Relaxed structures: Fm-3m NaI(110) on Cc Cu2GeSe3(010)

3 cells of NaI(110) on 2 of Cu2GeSe3(010), with [1-1-2] along [101]; the film is strained by +0.7% and −0.2% in the plane and +0.0% along its normal. The learned potential PET-MAD placed the film on the substrate, for up to three pairs of terminations. DFT then relaxed up to 6 Å on each side of the interface, with the rest of the substrate held and the rest of the film rigid, and the same atoms of each slab alone.

The interface (32 Cu, 16 Ge, 24 I, 24 Na and 48 Se atoms), relaxed in r2SCAN+rVV10:
144
Lattice="-4.5255 6.4211 0 -8.9833 -6.4211 0 0 0 53.76" pbc="T T F"
Se -9.167 0.842 6.645
Se -2.412 0.841 6.645
Se -6.918 -2.438 6.74
Se -4.689 3.983 6.74
Ge -4.931 -3.416 7.41
Ge -2.702 3.005 7.41
Cu -7.264 -0.235 7.537
Cu -0.509 -0.234 7.537
Cu -10.108 0.118 8.739
Cu -3.354 0.118 8.739
Cu -7.948 -3.128 8.816
Se -10.214 -2.309 8.848
Se -3.46 -2.309 8.848
Cu -5.719 3.293 8.816
Se -7.903 -5.548 8.884
Se -5.674 0.874 8.884
Cu -4.514 -3.216 10.811
Se -6.797 -2.346 10.809
Ge -6.862 0.155 10.785
Ge -0.108 0.155 10.785
Se -9.137 0.816 10.825
Se -2.382 0.816 10.825
Cu -2.285 3.204 10.811
Se -4.568 4.075 10.809
Se -7.89 -5.561 12.814
Ge -7.999 -3.069 12.839
Se -10.265 -2.385 12.812
Se -3.511 -2.385 12.812
Cu -10.145 0 12.822
Cu -3.391 0 12.822
Se -5.661 0.86 12.814
Ge -5.77 3.352 12.839
Cu -6.842 0.034 14.728
Cu -0.087 0.034 14.728
Cu -4.579 -3.177 14.796
Se -6.814 -2.346 14.756
Se -9.077 0.865 14.768
Se -2.323 0.865 14.768
Cu -2.35 3.244 14.796
Se -4.586 4.075 14.756
Se -8.003 -5.595 16.712
Cu -7.882 -3.21 16.702
Se -10.152 -2.351 16.71
Se -3.398 -2.351 16.71
Ge -10.262 0.141 16.686
Ge -3.507 0.141 16.686
Se -5.774 0.826 16.712
Cu -5.654 3.211 16.702
Ge -4.622 -3.069 18.73
Se -6.888 -2.385 18.704
Cu -6.768 0 18.713
Cu -0.014 0 18.713
Se -9.038 0.86 18.705
Se -2.284 0.86 18.705
Ge -2.393 3.352 18.73
Se -4.659 4.036 18.704
Se -10.192 -2.346 20.647
Se -3.437 -2.346 20.647
Cu -10.219 0.034 20.62
Cu -3.464 0.034 20.62
Se -7.929 -5.556 20.66
Cu -7.956 -3.177 20.687
Se -5.7 0.865 20.66
Cu -5.727 3.244 20.687
Cu -4.505 -3.21 22.594
Se -6.775 -2.351 22.602
Ge -6.884 0.141 22.577
Ge -0.13 0.141 22.577
Se -9.151 0.826 22.603
Se -2.397 0.826 22.603
Cu -2.276 3.211 22.594
Se -4.546 4.07 22.602
Se -7.919 -5.549 24.602
Ge -7.972 -3.061 24.625
Se -10.244 -2.372 24.589
Se -3.484 -2.375 24.607
Cu -10.168 0.027 24.648
Cu -3.374 0.012 24.626
Se -5.658 0.838 24.584
Ge -5.747 3.342 24.627
Se -6.766 -2.408 26.548
Cu -6.842 -0.036 26.492
Cu -0.261 0.156 26.51
Se -9.013 0.946 26.534
Se -2.406 1.121 26.513
Se -4.622 4.172 26.542
Cu -4.43 -3.052 26.702
Cu -11.226 -2.835 26.774
Ge -10.562 -0.42 27.622
Cu -6.218 3.122 27.948
Cu -8.206 -3.581 28.014
Ge -3.626 0.186 28.309
Se -12.507 0.555 28.508
Se -5.873 0.843 28.478
Se -3.578 -2.164 28.747
Se -10.053 -2.366 28.847
I -2.558 1.248 30.59
Na -6.479 -1.031 30.893
Na -11.376 -0.65 31.177
I -6.964 -3.998 31.468
Na -2.471 -1.677 31.487
I -7.14 1.816 31.728
I -4.643 5.224 33.419
I -9.358 -1.2 33.534
Na -9.123 -4.338 33.603
I -4.687 -1.158 33.629
Na -4.805 1.988 33.64
Na -9.358 2.038 33.724
Na -11.482 -1.178 35.834
Na -2.455 -1.185 35.835
Na -7.032 -1.147 35.779
I -2.477 2.017 35.761
I -7.011 -4.377 35.929
I -7 2.052 35.943
Na -9.233 -4.38 38.121
I -9.245 -1.17 38.121
I -4.742 -1.17 38.121
Na -9.256 2.041 38.121
Na -4.753 2.041 38.121
I -4.764 5.251 38.121
I -6.982 -4.38 40.378
Na -11.496 -1.17 40.378
Na -6.993 -1.17 40.378
Na -2.49 -1.17 40.378
I -7.005 2.041 40.378
I -2.501 2.041 40.378
Na -9.233 -4.38 42.634
I -9.245 -1.17 42.634
I -4.742 -1.17 42.634
Na -9.256 2.041 42.634
Na -4.753 2.041 42.634
I -4.764 5.251 42.634
I -6.983 -4.379 44.855
I -7.005 2.042 44.855
I -2.502 2.042 44.855
Na -11.492 -1.167 44.983
Na -6.989 -1.167 44.983
Na -2.486 -1.167 44.983
Na -9.236 -4.374 46.918
Na -9.258 2.047 46.918
Na -4.755 2.047 46.918
I -9.243 -1.168 47.17
I -4.74 -1.168 47.17
I -4.763 5.253 47.17

The strained slab of Fm-3m NaI(110) alone (24 I and 24 Na atoms), relaxed in r2SCAN+rVV10:
48
Lattice="-4.5255 6.4211 0 -8.9833 -6.4211 0 0 0 30.24" pbc="T T F"
I -6.979 -4.366 7.205
I -7.001 2.054 7.205
I -2.498 2.054 7.205
Na -11.496 -1.154 7.478
Na -6.993 -1.154 7.478
Na -2.49 -1.154 7.478
Na -9.229 -4.367 9.385
Na -9.252 2.054 9.385
Na -4.749 2.054 9.385
I -9.243 -1.156 9.542
I -4.74 -1.156 9.542
I -4.763 5.265 9.542
I -6.979 -4.368 11.731
I -7.001 2.053 11.731
I -2.498 2.053 11.731
Na -11.494 -1.158 11.781
Na -6.991 -1.158 11.781
Na -2.488 -1.158 11.781
Na -9.23 -4.368 13.985
I -9.241 -1.157 13.985
I -4.738 -1.157 13.985
Na -9.252 2.053 13.985
Na -4.749 2.054 13.985
I -4.761 5.264 13.985
I -6.978 -4.368 16.242
Na -11.493 -1.157 16.242
Na -6.99 -1.157 16.242
Na -2.487 -1.157 16.242
I -7.001 2.054 16.242
I -2.498 2.054 16.242
Na -9.23 -4.368 18.499
I -9.241 -1.157 18.499
I -4.738 -1.157 18.499
Na -9.252 2.053 18.499
Na -4.749 2.054 18.499
I -4.761 5.264 18.499
I -6.979 -4.366 20.719
I -7.002 2.055 20.719
I -2.499 2.055 20.719
Na -11.488 -1.154 20.847
Na -6.985 -1.154 20.847
Na -2.482 -1.154 20.847
Na -9.232 -4.362 22.782
Na -9.255 2.059 22.782
Na -4.752 2.059 22.782
I -9.239 -1.155 23.035
I -4.737 -1.155 23.035
I -4.759 5.266 23.035
